Relaxed structures: Mn8N

In Mn8N, one N atom in 4 was replaced by C, O or P. All runs used one cell of 36 atoms, in which the atoms and the lattice relaxed.

Mn8N (Fm-3m), spin-polarized, relaxed in r2SCAN (doubtful):
{"group": "Fm-3m", "cell": {"a": 7.75}, "sites": [["Mn", "8c", 0.25, 0.25, 0.25], ["Mn", "24e", 0, 0, 0.253], ["N", "4a", 0, 0, 0]]}

C substituting for N in Mn8N (Fm-3m), 1 in 4, spin-polarized, relaxed in r2SCAN (doubtful):
{"group": "Pm-3m", "cell": {"a": 7.781}, "sites": [["C", "1a", 0, 0, 0], ["Mn", "6e", 0, 0, 0.2551], ["Mn", "6f", 0.2569, 0.5, 0.5], ["Mn", "8g", 0.2443, 0.2443, 0.2443], ["Mn", "12h", 0, 0.2467, 0.5], ["N", "3c", 0, 0.5, 0.5]]}

C substituting for N in Mn8N (Fm-3m), 1 in 4, spin-polarized, relaxed in PBEsol (doubtful):
{"group": "Pm-3m", "cell": {"a": 7.138}, "sites": [["C", "1a", 0, 0, 0], ["Mn", "6e", 0, 0, 0.2636], ["Mn", "6f", 0.2616, 0.5, 0.5], ["Mn", "8g", 0.2492, 0.2492, 0.2492], ["Mn", "12h", 0, 0.2391, 0.5], ["N", "3c", 0, 0.5, 0.5]]}

O substituting for N in Mn8N (Fm-3m), 1 in 4, spin-polarized, relaxed in PBEsol (doubtful):
{"group": "Pm-3m", "cell": {"a": 7.137}, "sites": [["Mn", "6e", 0, 0, 0.2643], ["Mn", "6f", 0.2615, 0.5, 0.5], ["Mn", "8g", 0.251, 0.251, 0.251], ["Mn", "12h", 0, 0.2378, 0.5], ["N", "3c", 0, 0.5, 0.5], ["O", "1a", 0, 0, 0]]}

O substituting for N in Mn8N (Fm-3m), 1 in 4, spin-polarized, relaxed in r2SCAN (second run) (doubtful):
{"group": "Pm-3m", "cell": {"a": 7.952}, "sites": [["Mn", "6e", 0, 0, 0.2646], ["Mn", "6f", 0.2535, 0.5, 0.5], ["Mn", "8g", 0.2516, 0.2516, 0.2516], ["Mn", "12h", 0, 0.2496, 0.5], ["N", "3c", 0, 0.5, 0.5], ["O", "1a", 0, 0, 0]]}

P substituting for N in Mn8N (Fm-3m), 1 in 4, spin-polarized, relaxed in r2SCAN (doubtful):
{"group": "Pm-3m", "cell": {"a": 7.715}, "sites": [["Mn", "6e", 0, 0, 0.2855], ["Mn", "6f", 0.2564, 0.5, 0.5], ["Mn", "8g", 0.2409, 0.2409, 0.2409], ["Mn", "12h", 0, 0.2456, 0.5], ["N", "3c", 0, 0.5, 0.5], ["P", "1a", 0, 0, 0]]}

P substituting for N in Mn8N (Fm-3m), 1 in 4, spin-polarized, relaxed in PBEsol (doubtful):
{"group": "Pm-3m", "cell": {"a": 7.224}, "sites": [["Mn", "6e", 0, 0, 0.291], ["Mn", "6f", 0.2601, 0.5, 0.5], ["Mn", "8g", 0.2532, 0.2532, 0.2532], ["Mn", "12h", 0, 0.2418, 0.5], ["N", "3c", 0, 0.5, 0.5], ["P", "1a", 0, 0, 0]]}
